Relaxed crystal structures

Fe2Pt3 (Fdd2), relaxed in r2SCAN:
{"group": "Fdd2", "cell": {"a": 9.347, "b": 13.047, "c": 4.744}, "sites": [["Fe", "16b", 0.0283, 0.2012, 0], ["Pt", "8a", 0, 0, 0.0366], ["Pt", "16b", 0.0456, 0.1046, 0.5271]]}

CaFeH3 (Pm-3m), relaxed in r2SCAN:
{"group": "Pm-3m", "cell": {"a": 3.496}, "sites": [["Ca", "1a", 0, 0, 0], ["Fe", "1b", 0.5, 0.5, 0.5], ["H", "3c", 0, 0.5, 0.5]]}

NaFeH3 (Pm-3m), relaxed in r2SCAN:
{"group": "Pm-3m", "cell": {"a": 3.356}, "sites": [["Na", "1a", 0, 0, 0], ["Fe", "1b", 0.5, 0.5, 0.5], ["H", "3c", 0, 0.5, 0.5]]}

MgFeH3 (Pm-3m), relaxed in r2SCAN:
{"group": "Pm-3m", "cell": {"a": 3.286}, "sites": [["Mg", "1a", 0, 0, 0], ["Fe", "1b", 0.5, 0.5, 0.5], ["H", "3c", 0, 0.5, 0.5]]}

Fe2IrH6 (R-3m), relaxed in r2SCAN:
{"group": "R-3m", "cell": {"a": 4.631, "c": 13.001}, "sites": [["Fe", "6c", 0, 0, 0.3155], ["Ir", "3a", 0, 0, 0], ["H", "18h", 0.1608, 0.8392, 0.0834]]}

Fe2IrH6 (P21/c), relaxed in r2SCAN:
{"group": "P2_1/c", "cell": {"a": 4.159, "b": 4.243, "c": 8.666, "beta": 115.07}, "sites": [["Fe", "4e", 0.3107, 0.0098, 0.3403], ["Ir", "2a", 0, 0, 0], ["H", "4e", 0.1286, 0.6209, 0.3486], ["H", "4e", 0.2584, 0.179, 0.5205], ["H", "4e", 0.3586, 0.6752, 0.6533]]}

MgFe2AlN4 (I-4), relaxed in r2SCAN:
{"group": "I-4", "cell": {"a": 4.442, "c": 8.999}, "sites": [["Mg", "2a", 0, 0, 0], ["Fe", "2b", 0, 0, 0.5], ["Al", "2c", 0, 0.5, 0.25], ["Fe", "2d", 0, 0.5, 0.75], ["N", "8g", 0.2675, 0.2758, 0.1305]]}

Fe5AlS8 (F-43m), relaxed in r2SCAN:
{"group": "F-43m", "cell": {"a": 9.991}, "sites": [["Al", "4a", 0, 0, 0], ["Fe", "4c", 0.25, 0.25, 0.25], ["Fe", "16e", 0.6228, 0.6228, 0.6228], ["S", "16e", 0.3788, 0.3788, 0.3788], ["S", "16e", 0.8695, 0.8695, 0.8695]]}

Fe2AlS4 (Fd-3m), relaxed in r2SCAN:
{"group": "Fd-3m", "origin": 2, "cell": {"a": 10.059}, "sites": [["Al", "8a", 0.125, 0.125, 0.125], ["Fe", "16d", 0.5, 0.5, 0.5], ["S", "32e", 0.2553, 0.2553, 0.2553]]}

Fe9Al3S16 (P-4m2), relaxed in r2SCAN:
{"group": "P-4m2", "cell": {"a": 7.099, "c": 9.988}, "sites": [["Fe", "1a", 0, 0, 0], ["Al", "1c", 0.5, 0.5, 0.5], ["Al", "2g", 0, 0.5, 0.7543], ["Fe", "4j", 0.2518, 0, 0.6244], ["Fe", "4k", 0.773, 0.5, 0.1208], ["S", "4j", 0.7481, 0, 0.8699], ["S", "4k", 0.2395, 0.5, 0.3689], ["S", "4j", 0.7603, 0, 0.3811], ["S", "4k", 0.2653, 0.5, 0.8795]]}

CuFe4AlS8 (F-43m), relaxed in r2SCAN:
{"group": "F-43m", "cell": {"a": 9.977}, "sites": [["Al", "4a", 0, 0, 0], ["Cu", "4c", 0.25, 0.25, 0.25], ["Fe", "16e", 0.6191, 0.6191, 0.6191], ["S", "16e", 0.3805, 0.3805, 0.3805], ["S", "16e", 0.8688, 0.8688, 0.8688]]}

Fe5AlS8 (F-43m), relaxed in PBEsol:
{"group": "F-43m", "cell": {"a": 9.281}, "sites": [["Al", "4a", 0, 0, 0], ["Fe", "4c", 0.25, 0.25, 0.25], ["Fe", "16e", 0.6098, 0.6098, 0.6098], ["S", "16e", 0.3764, 0.3764, 0.3764], ["S", "16e", 0.8596, 0.8596, 0.8596]]}

Fe5AlS8 (R-3m), relaxed in r2SCAN:
{"group": "R-3m", "cell": {"a": 6.978, "c": 17.404}, "sites": [["Al", "3a", 0, 0, 0], ["Fe", "9d", 0.5, 0, 0.5], ["Fe", "6c", 0, 0, 0.3717], ["S", "6c", 0, 0, 0.2457], ["S", "18h", 0.1584, 0.8416, 0.085]]}

Fe5AlS8 (P3m1), relaxed in r2SCAN:
{"group": "P3m1", "cell": {"a": 3.637, "c": 24.229}, "sites": [["Fe", "1a", 0, 0, 0.25], ["Fe", "1a", 0, 0, 0.744], ["Al", "1b", "1/3", "2/3", 0.1037], ["Fe", "1c", "2/3", "1/3", 0.3929], ["Fe", "1b", "1/3", "2/3", 0.5997], ["Fe", "1c", "2/3", "1/3", 0.8884], ["S", "1c", "2/3", "1/3", 0.0641], ["S", "1b", "1/3", "2/3", 0.1937], ["S", "1c", "2/3", "1/3", 0.3005], ["S", "1b", "1/3", "2/3", 0.4265], ["S", "1c", "2/3", "1/3", 0.5658], ["S", "1b", "1/3", "2/3", 0.6917], ["S", "1c", "2/3", "1/3", 0.7966], ["S", "1b", "1/3", "2/3", 0.9228]]}

CuFe4AlS8 (R3m), relaxed in r2SCAN:
{"group": "R3m", "cell": {"a": 7.01, "c": 17.282}, "sites": [["Al", "3a", 0, 0, 0], ["Fe", "9b", 0.4934, 0.5066, 0.5031], ["Fe", "3a", 0, 0, 0.3746], ["Cu", "3a", 0, 0, 0.6271], ["S", "3a", 0, 0, 0.2477], ["S", "3a", 0, 0, 0.7571], ["S", "9b", 0.1571, 0.8429, 0.087], ["S", "9b", 0.8423, 0.1577, 0.9172]]}

CuFe4AlS8 (P-4), relaxed in r2SCAN:
{"group": "P-4", "cell": {"a": 5.236, "c": 10.311}, "sites": [["Cu", "1a", 0, 0, 0], ["Al", "1d", 0.5, 0.5, 0.5], ["Fe", "1b", 0, 0, 0.5], ["Fe", "1c", 0.5, 0.5, 0], ["Fe", "2g", 0, 0.5, 0.758], ["S", "4h", 0.2579, 0.2501, 0.1249], ["S", "4h", 0.7491, 0.7521, 0.6271]]}
